Relaxed structures from a DFT study of these cases:
- Sn on Ga's site near the interface of amorphous Al2O3 on amorphous InGa3Zn2O8
- Sn on Ga's site with added H near the interface of amorphous Al2O3 on amorphous InGa3Zn2O8

They can include metastable forms and reference structures, such as a clean host or a free molecule. Learned potentials proposed many of the starting structures, and made any amorphous part.

A periodic cell (Al52Ga29HIn10O158SnZn20, charge +1, net moment 1 μB), relaxed in r2SCAN:
271
Lattice="11 0 0 0 11 0 0 0 25.3497" pbc="T T T"
Ga 8.368 3.9 0.222
O 7.876 9.393 0.225
O 0.294 9.911 0.283
In 2.516 3.911 0.442
Zn 7.574 0.344 0.709
Zn 3.608 0.686 0.683
O 5.603 7.204 0.719
Ga 5.546 5.236 0.949
Ga 9.597 9.101 0.919
Ga 3.452 7.349 1.003
O 8.962 5.458 1.145
O 5.8 3.198 1.204
O 3.691 5.474 1.17
In 10.993 6.196 1.245
O 1.527 7.731 1.196
O 8.985 2.817 1.607
O 3.001 2.296 1.677
Zn 10.928 2.878 1.688
O 3.307 10.104 1.723
O 0.388 0.999 1.755
Zn 1.457 9.697 1.9
O 9.005 10.564 2.139
O 6.28 0.358 2.173
O 0.804 4.467 2.313
O 9.871 7.806 2.314
Ga 6.04 2.1 2.616
Zn 8.313 6.424 2.736
O 6.023 5.507 2.782
O 3.944 7.825 2.787
Ga 10.325 0.385 3.14
O 7.26 8.01 3.068
Zn 8.674 3.708 3.244
Ga 5.636 7.279 3.314
Ga 3.871 9.877 3.443
In 7.307 10.019 3.447
Ga 2.819 2.013 3.456
O 0.394 9.833 3.606
O 7.283 2.469 3.939
O 4.647 2.553 3.857
Zn 4.753 4.591 3.861
O 0.945 6.727 3.856
Ga 10.703 8.08 3.952
O 2.873 0.345 4.134
Ga 1.269 4.825 4.066
O 10.035 1.833 4.285
O 8.745 5.266 4.277
Zn 2.78 7.153 4.3
O 5.441 9.797 4.397
O 1.761 2.964 4.58
O 3.115 5.237 4.681
O 2.982 8.909 5.047
O 8.596 10.686 4.975
Zn 1.62 10.334 5.135
Ga 8.339 1.55 5.193
O 5.24 7.221 5.165
Ga 5.49 2.506 5.549
O 5.904 4.306 5.585
O 10.029 8.006 5.629
Zn 10.73 2.927 5.833
O 0.527 4.726 5.813
Ga 4.667 8.838 5.93
O 6.686 1.254 6.161
In 7.83 5.012 6.165
Zn 4.81 5.853 6.395
O 8.785 2.912 6.478
In 2.453 3.894 6.524
Zn 10.753 6.346 6.577
O 4.061 2.455 6.736
In 9.134 9.572 6.701
O 0.6 10.267 6.722
O 4.579 10.445 6.957
O 7.086 9.191 7.319
Ga 6.352 10.856 7.296
O 0.962 2.515 7.443
O 9.171 5.801 7.482
O 1.348 7.039 7.487
Zn 1.426 0.647 7.743
O 6.325 5.975 7.661
O 3.663 5.106 7.773
O 4.253 8.056 7.79
Ga 0.864 8.729 7.813
O 8.899 0.285 8.064
Ga 4.424 1.885 8.435
In 8.041 2.218 8.437
O 10.116 8.845 8.476
Ga 3.784 9.79 8.528
O 6.098 1.079 8.731
Zn 2.858 6.684 8.745
O 3.112 0.683 8.826
In 6.186 7.771 8.752
Ga 5.431 4.798 8.933
O 2.04 9.417 9.015
O 7.119 3.964 9.114
Ga 0.391 2.761 9.218
Zn 8.816 5.047 9.179
O 9.664 3.219 9.545
O 0.303 0.885 9.694
O 4.488 3.252 9.66
Ga 9.633 10.961 9.771
O 1.602 3.992 9.875
Ga 9.496 7.959 9.944
O 5.225 9.698 9.89
O 4.891 6.285 9.996
O 7.724 7.583 10.088
O 9.931 6.229 10.425
Zn 1.96 10.995 10.367
Zn 6.327 0.406 10.609
O 8.231 1.006 10.566
O 2.049 6.912 10.652
H 4.606 9.52 10.652
Ga 3.082 3.354 10.835
O 9.94 9.523 10.983
In 0.664 5.405 11.218
O 3.098 9.788 11.408
O 2.451 1.736 11.498
Zn 7.972 6.26 11.596
In 9.148 2.589 11.683
Ga 4.537 6.298 11.805
Ga 2.257 8.254 11.919
O 5.319 1.053 12.128
O 10.988 3.514 12.115
O 3.605 4.641 12.07
O 8.198 4.44 12.152
O 6.217 6.833 12.429
Zn 3.636 0.262 12.586
O 10.279 1.002 12.81
Ga 1.033 1.589 12.753
Ga 10.042 9.251 12.828
O 8.761 7.837 12.894
O 3.598 7.445 12.968
O 0.736 8.383 13.074
O 0.582 5.688 13.322
O 1.926 0.083 13.494
Ga 6.205 1.893 13.466
O 8.049 2.114 13.661
O 6.007 3.703 13.748
Sn 6.987 8.184 13.693
Zn 4.093 4.091 13.809
Al 7.836 4.127 13.846
O 6.626 10.101 13.834
Al 0.156 4.083 13.897
O 1.391 2.8 14.04
Al 0.682 7.091 14.331
O 9.698 10.027 14.464
Ga 9.45 0.95 14.596
O 9.518 4.062 14.633
O 7.493 5.69 14.782
Al 3.74 7.495 14.808
O 4.203 5.694 15.042
O 5.705 7.601 15.145
O 3.383 9.299 15.093
Al 2.022 10.486 15.123
O 5.537 1.377 15.17
O 2.106 6.82 15.276
O 10.337 7.308 15.437
Al 6.502 10.885 15.405
O 3.319 3.428 15.548
Al 5.867 5.759 15.675
Al 1.516 2.511 15.818
O 0.847 4.311 15.849
Al 8.788 6.479 15.788
O 10.569 1.923 15.87
Al 2.545 5.142 15.873
O 8.166 8.226 15.935
O 8.11 0.362 15.97
O 2.34 0.953 16.047
Al 9.965 9.037 15.997
O 0.708 9.676 16.031
Al 4.818 2.703 16.212
Al 9.842 3.56 16.404
O 5.859 4.126 16.527
O 5.752 9.8 16.535
Al 4.082 9.367 16.741
Al 6.551 8.199 16.811
O 8.15 2.866 16.987
O 9.021 5.172 16.964
O 4.128 7.661 17.066
O 6.739 6.377 17.203
Al 7.371 4.4 17.427
Al 8.047 1.213 17.528
O 2.654 5.316 17.616
O 4.384 1.953 17.699
O 2.952 10.209 17.664
O 1.632 2.585 17.768
Al 1.209 9.646 17.759
Al 2.763 1.035 17.931
O 10.222 9.139 18.046
O 10.409 3.48 18.203
Al 2.933 6.989 18.174
O 1.467 7.978 18.223
O 6.609 0.611 18.344
Al 1.295 4.346 18.371
O 9.459 0.842 18.511
O 6.962 8.546 18.491
O 0.979 0.228 18.578
Al 0.018 1.822 18.554
O 0.216 5.737 18.58
Al 9.566 5.065 18.973
Al 7.346 6.837 18.977
Al 10.847 7.438 18.956
O 7.607 4.795 19.127
O 9.094 6.88 19.072
Al 5.214 1.557 19.245
Al 9.552 10.264 19.348
Al 6.467 10.066 19.433
O 4.807 9.357 19.644
O 3.468 0.938 19.693
O 3.533 6.811 19.798
O 6.056 2.913 20.142
O 1.98 4.258 20.085
O 6.036 6.444 20.104
O 8.067 10.115 20.24
O 0.578 1.913 20.255
Al 1.095 0.161 20.478
O 5.799 0.464 20.64
Al 6.22 4.702 20.558
Al 4.994 7.843 20.647
O 2.192 9.739 20.585
O 9.887 4.714 20.688
O 0.284 7.497 20.674
Al 3.867 10.463 20.692
Al 3.032 5.506 20.849
O 10.553 10.32 20.763
Al 1.405 3.039 21.266
O 4.458 4.605 21.401
Al 6.668 1.814 21.502
Al 1.822 8.161 21.542
Al 0.141 5.836 21.562
O 6.361 8.615 21.572
O 3.691 8.227 21.892
Al 7.714 9.595 21.905
O 8.348 2.361 21.967
O 7.277 4.895 22.042
O 1.895 6.268 21.953
Al 8.959 4.222 22.151
O 1.11 0.415 22.272
O 2.781 2.458 22.268
O 0.516 4.002 22.405
O 4.009 10.936 22.492
Al 10.727 10.19 22.594
Al 4.219 3.404 22.684
O 9.199 9.071 22.725
O 7.202 0.129 22.849
O 9.863 6.042 22.78
O 5.713 2.471 22.853
O 0.915 8.841 23.039
Al 2.579 0.831 23.053
O 5.086 6.405 23.413
Al 8.553 1.395 23.469
Al 6.661 5.787 23.454
Al 4.298 7.926 23.493
Al 5.471 10.822 23.533
Al 9.331 7.487 23.56
O 10.045 0.493 23.876
O 9.332 3.756 23.938
Al 0.097 3.982 24.081
O 7.659 7.134 24.051
O 5.478 9.157 24.136
O 4.112 3.509 24.44
O 2.97 8.033 24.643
O 2.167 0.562 24.705
Al 5.765 2.61 24.776
O 6.702 4.596 24.828
Al 1.143 8.402 24.785
O 5.181 0.88 24.908
O 7.593 1.937 24.868
O 0.979 5.186 24.998
O 10.354 7.717 24.992
O 0.573 2.611 25.088
Al 6.66 8.218 25.08
Al 0.462 0.766 25.236

A periodic cell (Al52Ga29HIn10O158SnZn20, charge +2), relaxed in r2SCAN:
271
Lattice="11 0 0 0 11 0 0 0 25.3497" pbc="T T T"
Ga 8.349 3.897 0.221
O 7.857 9.387 0.216
O 0.273 9.904 0.272
In 2.504 3.907 0.432
Zn 7.545 0.336 0.71
Zn 3.596 0.684 0.679
O 5.587 7.194 0.7
Ga 9.576 9.098 0.916
Ga 5.532 5.235 0.957
Ga 3.431 7.342 1
O 8.935 5.458 1.146
O 5.79 3.202 1.206
O 3.675 5.468 1.166
In 10.97 6.19 1.24
O 1.506 7.724 1.194
O 8.97 2.818 1.608
O 0.362 0.991 1.749
O 2.987 2.297 1.672
Zn 10.916 2.871 1.683
O 3.292 10.105 1.721
Zn 1.442 9.703 1.883
O 8.972 10.559 2.132
O 6.261 0.365 2.188
O 0.775 4.465 2.318
O 9.851 7.801 2.313
Ga 6.028 2.109 2.62
Zn 8.285 6.426 2.733
O 6.004 5.517 2.793
O 3.925 7.823 2.779
Ga 10.286 0.386 3.132
O 7.24 8.011 3.087
Zn 8.669 3.716 3.241
Ga 5.612 7.29 3.33
Ga 2.812 2.019 3.45
Ga 3.855 9.875 3.439
In 7.278 10.021 3.463
O 0.369 9.838 3.579
O 7.265 2.489 3.946
O 4.635 2.565 3.863
Zn 4.751 4.598 3.885
O 0.927 6.72 3.875
Ga 10.696 8.084 3.938
O 2.874 0.355 4.13
Ga 1.25 4.819 4.066
O 10.016 1.853 4.267
O 8.728 5.272 4.28
Zn 2.772 7.145 4.299
O 5.411 9.787 4.411
O 1.745 2.952 4.581
O 3.094 5.223 4.683
O 8.624 10.703 4.938
O 2.936 8.913 5.029
Zn 1.589 10.347 5.085
Ga 8.32 1.555 5.185
O 5.167 7.229 5.165
Ga 5.486 2.492 5.55
O 5.891 4.299 5.619
O 10.058 8.046 5.634
Zn 10.741 2.9 5.818
O 0.522 4.708 5.824
Ga 4.594 8.85 5.957
O 6.665 1.213 6.137
In 7.816 5.016 6.165
Zn 4.806 5.88 6.421
O 8.779 2.901 6.477
In 2.458 3.899 6.508
Zn 10.757 6.354 6.542
O 4.048 2.447 6.739
In 9.123 9.601 6.681
O 0.607 10.338 6.693
O 4.508 10.444 6.992
O 7.096 9.206 7.22
Ga 6.283 10.835 7.317
O 0.989 2.471 7.428
O 9.181 5.808 7.449
O 1.338 7.064 7.45
Zn 1.638 0.634 7.645
O 6.334 6.018 7.66
Ga 0.877 8.768 7.73
O 3.656 5.098 7.775
O 4.224 8.032 7.784
O 8.919 0.294 8.064
Ga 4.447 1.925 8.448
In 8.039 2.212 8.419
O 10.14 8.879 8.452
O 6.125 1.148 8.698
Zn 2.854 6.711 8.693
In 6.2 7.843 8.745
Ga 3.869 9.762 8.675
O 3.147 0.742 8.897
Ga 5.464 4.833 8.925
O 2.05 9.488 8.91
O 7.145 3.983 9.078
Zn 8.847 5.044 9.138
Ga 0.395 2.72 9.183
O 9.67 3.203 9.52
O 4.531 3.289 9.678
O 5.456 9.676 9.671
O 0.266 0.918 9.795
Ga 9.638 10.947 9.755
O 1.592 3.962 9.856
Ga 9.541 7.936 9.893
O 4.92 6.295 9.988
O 7.779 7.524 10.028
Zn 1.877 10.982 10.313
O 9.975 6.209 10.38
Zn 6.352 0.198 10.491
O 8.222 0.962 10.572
O 2.024 6.907 10.608
Ga 3.089 3.379 10.803
O 9.95 9.504 10.956
In 0.679 5.385 11.208
O 2.979 9.802 11.323
O 2.54 1.771 11.541
Zn 7.96 6.223 11.499
In 9.168 2.558 11.644
Ga 4.55 6.31 11.772
Ga 2.229 8.255 11.861
O 10.993 3.503 12.104
O 8.214 4.423 12.113
O 3.585 4.667 12.052
O 5.497 0.699 12.262
O 6.238 6.777 12.428
Zn 3.618 0.213 12.47
Ga 1.064 1.595 12.736
O 10.302 1 12.804
O 8.793 7.823 12.846
Ga 10.056 9.251 12.798
O 3.592 7.462 12.904
O 0.727 8.374 13.066
H 6.177 10.43 13.131
O 0.548 5.688 13.317
Ga 6.208 1.913 13.444
O 1.941 0.086 13.479
O 8.047 2.098 13.637
O 5.993 3.708 13.681
Zn 4.045 4.083 13.784
Al 7.847 4.131 13.803
Sn 7.096 7.942 13.802
Al 0.14 4.076 13.887
O 6.635 9.987 13.899
O 1.383 2.804 14.036
Al 0.641 7.09 14.331
O 9.665 10.018 14.434
Ga 9.47 0.951 14.573
O 9.497 4.043 14.62
O 7.486 5.743 14.732
Al 3.708 7.485 14.711
O 4.171 5.684 15.012
O 5.546 1.373 15.149
O 5.637 7.577 15.126
O 3.361 9.264 15.088
Al 2.023 10.489 15.103
O 2.089 6.826 15.253
O 3.312 3.424 15.534
O 10.29 7.319 15.457
Al 6.499 10.911 15.493
Al 5.828 5.734 15.667
Al 1.512 2.506 15.81
O 0.835 4.309 15.84
O 10.565 1.911 15.853
Al 2.52 5.146 15.862
Al 8.748 6.485 15.865
O 8.059 8.22 15.856
O 8.126 0.339 15.972
O 2.346 0.952 16.035
Al 9.964 9.064 15.983
O 0.697 9.69 16.005
Al 4.796 2.688 16.203
Al 9.83 3.537 16.395
O 5.862 4.105 16.483
O 5.712 9.786 16.519
Al 4.047 9.346 16.734
Al 6.415 8.153 16.838
O 8.133 2.835 16.978
O 9.001 5.131 16.95
O 6.755 6.347 17.164
O 4.224 7.667 17.154
Al 7.356 4.362 17.431
Al 8.052 1.193 17.542
O 2.664 5.321 17.602
O 2.93 10.2 17.647
O 4.383 1.939 17.689
Al 1.193 9.642 17.742
O 1.629 2.583 17.759
Al 2.755 1.025 17.929
O 10.209 9.136 18.007
O 10.391 3.459 18.192
Al 2.955 6.987 18.187
O 1.472 7.967 18.186
O 6.598 0.577 18.314
Al 1.309 4.339 18.369
O 9.46 0.83 18.513
O 0.212 5.715 18.547
O 6.946 8.517 18.476
O 0.97 0.223 18.567
Al 0.013 1.815 18.559
Al 10.858 7.412 18.93
Al 9.566 5.041 18.963
Al 7.345 6.817 18.981
O 9.096 6.865 19.015
O 7.599 4.788 19.118
Al 5.21 1.534 19.24
Al 9.55 10.248 19.341
Al 6.455 10.032 19.447
O 4.787 9.341 19.632
O 3.466 0.919 19.681
O 3.517 6.799 19.817
O 6.053 2.897 20.127
O 1.97 4.253 20.085
O 6.02 6.426 20.087
O 8.067 10.098 20.222
O 0.575 1.904 20.252
Al 1.087 0.149 20.475
O 5.805 0.449 20.623
Al 6.2 4.685 20.562
O 0.284 7.476 20.647
Al 4.982 7.83 20.645
O 2.176 9.724 20.568
O 9.878 4.713 20.677
Al 3.85 10.44 20.69
O 10.548 10.302 20.754
Al 3.02 5.495 20.867
Al 1.392 3.032 21.268
O 4.447 4.584 21.396
Al 6.666 1.798 21.499
Al 1.811 8.152 21.538
O 6.364 8.619 21.525
Al 0.131 5.828 21.563
O 3.681 8.24 21.887
Al 7.71 9.595 21.897
O 8.342 2.359 21.961
O 7.264 4.888 22.035
O 1.883 6.264 21.963
Al 8.948 4.221 22.148
O 1.102 0.4 22.265
O 2.765 2.449 22.266
O 0.498 3.998 22.401
O 4.001 10.937 22.481
Al 10.716 10.182 22.592
Al 4.209 3.384 22.681
O 9.189 9.065 22.718
O 7.193 0.129 22.835
O 5.703 2.455 22.845
O 9.846 6.038 22.769
O 0.899 8.828 23.03
Al 2.567 0.821 23.052
Al 6.643 5.78 23.448
O 5.072 6.407 23.373
Al 8.547 1.399 23.469
Al 4.28 7.923 23.491
Al 5.461 10.824 23.528
Al 9.315 7.481 23.556
O 10.036 0.491 23.867
O 9.317 3.751 23.936
O 7.642 7.128 24.038
Al 0.082 3.974 24.08
O 5.47 9.152 24.114
O 4.102 3.497 24.435
O 2.954 8.027 24.64
O 2.154 0.552 24.703
Al 5.756 2.608 24.776
O 6.683 4.59 24.822
Al 1.124 8.392 24.781
O 5.175 0.874 24.91
O 7.581 1.933 24.868
O 0.962 5.18 24.997
O 10.335 7.708 24.989
O 0.563 2.604 25.083
Al 6.646 8.212 25.068
Al 0.446 0.759 25.231

A periodic cell (Al52Ga29HIn10O158SnZn20, charge +2), relaxed in r2SCAN:
271
Lattice="11 0 0 0 11 0 0 0 25.3497" pbc="T T T"
Ga 8.347 3.888 0.231
O 7.853 9.38 0.224
O 0.269 9.91 0.288
In 2.501 3.91 0.44
Zn 7.543 0.326 0.696
Zn 3.588 0.683 0.677
O 5.592 7.208 0.724
Ga 9.575 9.096 0.921
Ga 5.53 5.24 0.956
Ga 3.428 7.35 1.005
O 8.94 5.455 1.139
O 5.783 3.197 1.212
O 3.674 5.476 1.171
In 10.97 6.191 1.227
O 1.507 7.731 1.199
O 8.969 2.812 1.621
O 2.978 2.292 1.675
Zn 10.916 2.874 1.7
O 3.286 10.113 1.735
O 0.36 0.992 1.777
Zn 1.435 9.718 1.898
O 8.981 10.556 2.132
O 6.266 0.351 2.176
O 0.779 4.475 2.322
O 9.859 7.793 2.318
Ga 6.032 2.092 2.613
Zn 8.294 6.406 2.736
O 6.002 5.511 2.795
O 3.926 7.83 2.789
O 7.256 7.997 3.105
Ga 10.278 0.382 3.16
Zn 8.672 3.678 3.268
Ga 5.619 7.287 3.317
Ga 2.806 1.997 3.449
Ga 3.855 9.875 3.45
In 7.288 10.014 3.45
O 0.374 9.835 3.607
O 4.633 2.536 3.853
Zn 4.76 4.564 3.875
O 0.953 6.725 3.897
Ga 10.708 8.075 3.938
O 7.256 2.454 3.963
Ga 1.266 4.823 4.067
O 2.859 0.341 4.155
O 10.006 1.863 4.291
O 8.732 5.248 4.284
Zn 2.794 7.149 4.316
O 5.423 9.797 4.399
O 1.755 2.959 4.571
O 3.121 5.222 4.704
O 8.658 10.688 4.914
O 2.968 8.906 5.073
Zn 1.598 10.309 5.127
Ga 8.316 1.53 5.219
O 5.193 7.237 5.167
Ga 5.505 2.444 5.53
O 5.888 4.261 5.614
O 10.062 8.02 5.633
Zn 10.718 2.929 5.832
O 0.541 4.713 5.827
Ga 4.657 8.863 5.954
O 6.664 1.155 6.136
In 7.811 4.999 6.164
Zn 4.802 5.857 6.379
O 8.759 2.898 6.502
In 2.474 3.871 6.497
Zn 10.749 6.342 6.538
O 4.058 2.428 6.72
In 9.138 9.574 6.658
O 0.591 10.297 6.732
O 4.586 10.394 7.04
O 7.12 9.142 7.189
O 0.994 2.491 7.424
O 9.177 5.792 7.441
Ga 6.369 10.805 7.396
O 1.276 7.069 7.517
O 6.329 5.967 7.62
Zn 1.557 0.636 7.685
O 3.665 5.102 7.783
Ga 0.835 8.774 7.832
O 4.263 7.982 7.856
O 8.82 0.279 7.999
Ga 4.443 1.852 8.41
In 8.042 2.245 8.47
O 10.082 8.943 8.548
Zn 2.841 6.739 8.621
O 6.139 1.158 8.711
In 6.277 7.801 8.71
Ga 3.903 9.716 8.714
O 3.143 0.669 8.849
Ga 5.446 4.754 8.851
O 2.076 9.383 9.004
Ga 0.406 2.716 9.187
O 7.178 4.029 9.186
Zn 8.967 5.12 9.186
O 9.7 3.233 9.522
O 0.287 0.849 9.631
O 4.507 3.236 9.621
O 5.557 9.66 9.647
Ga 9.635 10.882 9.655
O 1.627 3.926 9.878
O 7.826 7.29 10.014
Ga 9.543 7.915 10.024
O 5.243 6.09 10.138
O 10.268 6.266 10.275
Zn 1.927 10.995 10.32
O 8.265 0.983 10.501
Zn 6.336 0.234 10.553
O 2.447 6.841 10.746
Ga 3.128 3.291 10.815
O 9.864 9.525 10.995
Zn 7.119 5.777 11.116
In 0.819 5.353 11.225
O 3.093 9.841 11.318
O 2.485 1.701 11.486
In 9.137 2.556 11.626
Ga 4.234 6.345 11.702
Ga 2.316 8.357 11.955
O 5.395 1.029 12.078
O 10.953 3.428 12.13
O 8.172 4.463 12.059
O 3.508 4.598 12.082
O 6.031 6.778 12.431
Zn 3.715 0.225 12.524
H 8.963 7.086 12.638
O 10.419 0.727 12.708
Ga 1.098 1.538 12.752
Ga 10.314 9.761 12.797
O 3.56 7.511 13.048
O 8.762 7.967 12.987
O 0.726 8.442 13
O 0.53 5.689 13.27
Ga 6.276 1.857 13.426
O 2.012 0.044 13.503
O 8.143 1.986 13.555
Sn 6.856 8.109 13.608
O 6.087 3.676 13.689
Zn 4.186 4.138 13.794
Al 7.838 4.247 13.778
O 6.617 10.032 13.828
Al 0.134 4.066 13.897
O 1.357 2.761 14.03
Al 0.668 7.122 14.265
O 9.682 10.058 14.507
O 9.466 4.06 14.59
Ga 9.382 0.933 14.679
O 7.49 5.788 14.728
Al 3.718 7.518 14.89
O 4.205 5.709 15.037
O 5.538 1.374 15.114
O 3.424 9.32 15.142
O 2.069 6.808 15.236
O 5.718 7.624 15.187
Al 2.073 10.489 15.158
O 10.336 7.303 15.384
Al 6.458 10.85 15.385
O 3.32 3.436 15.502
Al 5.858 5.804 15.7
O 10.525 1.934 15.84
Al 1.511 2.523 15.805
O 0.822 4.31 15.775
Al 2.523 5.138 15.837
Al 8.786 6.516 15.807
O 8.037 0.372 15.982
O 2.333 0.977 16.049
O 8.23 8.248 16.031
Al 9.98 9.023 15.999
O 0.725 9.665 16.018
Al 4.81 2.699 16.185
Al 9.79 3.555 16.391
O 5.862 4.137 16.478
O 5.757 9.794 16.571
Al 6.625 8.236 16.838
Al 4.094 9.354 16.817
O 8.99 5.165 16.932
O 8.117 2.854 16.994
O 4.047 7.627 17.021
O 6.736 6.39 17.21
Al 7.349 4.394 17.428
Al 7.993 1.203 17.556
O 2.613 5.297 17.583
O 4.381 1.957 17.679
O 1.606 2.6 17.749
O 2.923 10.223 17.656
Al 1.19 9.648 17.764
Al 2.746 1.049 17.927
O 10.227 9.145 18.049
O 10.383 3.484 18.183
Al 2.882 6.961 18.16
O 1.445 7.978 18.23
O 6.58 0.594 18.389
Al 1.278 4.342 18.384
O 9.445 0.846 18.485
O 6.948 8.533 18.541
O 0.959 0.239 18.571
Al 10.994 1.827 18.551
O 0.199 5.736 18.577
Al 9.552 5.06 18.978
Al 7.33 6.822 19.002
Al 10.829 7.439 18.965
O 7.588 4.793 19.125
O 9.08 6.87 19.068
Al 5.198 1.544 19.241
Al 9.548 10.28 19.342
Al 6.439 10.016 19.533
O 4.732 9.358 19.581
O 3.44 0.956 19.681
O 3.515 6.787 19.772
O 6.042 2.897 20.148
O 1.965 4.256 20.088
O 6.015 6.434 20.125
O 0.556 1.923 20.247
O 8.077 10.185 20.25
Al 1.081 0.17 20.475
Al 6.194 4.686 20.572
Al 4.947 7.844 20.594
O 2.175 9.748 20.59
O 5.736 0.448 20.664
O 9.874 4.708 20.689
O 0.263 7.492 20.682
Al 3.849 10.479 20.682
O 10.549 10.315 20.758
Al 3.018 5.503 20.855
Al 1.389 3.035 21.27
O 4.44 4.595 21.408
O 6.344 8.724 21.411
Al 6.649 1.793 21.511
Al 1.8 8.167 21.542
Al 0.128 5.829 21.572
O 3.68 8.213 21.872
Al 7.717 9.628 21.899
O 8.33 2.361 21.963
O 7.26 4.884 22.045
O 1.882 6.27 21.955
Al 8.941 4.211 22.148
O 1.081 0.431 22.269
O 2.762 2.453 22.274
O 0.5 3.999 22.41
O 3.973 10.926 22.499
Al 10.711 10.198 22.592
Al 4.201 3.392 22.688
O 9.182 9.072 22.722
O 7.184 0.145 22.846
O 9.848 6.03 22.789
O 5.694 2.46 22.86
O 0.899 8.85 23.041
Al 2.551 0.827 23.059
O 5.077 6.41 23.408
Al 8.549 1.424 23.479
Al 6.645 5.774 23.456
Al 4.27 7.92 23.482
Al 5.447 10.827 23.521
Al 9.316 7.484 23.554
O 10.025 0.497 23.884
O 9.313 3.727 23.939
O 7.639 7.136 24.025
Al 0.078 3.971 24.084
O 5.48 9.144 24.083
O 4.096 3.501 24.446
O 2.955 8.04 24.644
O 2.139 0.555 24.712
Al 5.746 2.603 24.782
O 6.685 4.597 24.836
Al 1.125 8.409 24.788
O 5.17 0.866 24.914
O 7.572 1.939 24.88
O 0.963 5.178 24.996
O 10.335 7.716 24.991
O 0.553 2.608 25.103
Al 6.64 8.21 25.062
Al 0.435 0.764 25.247
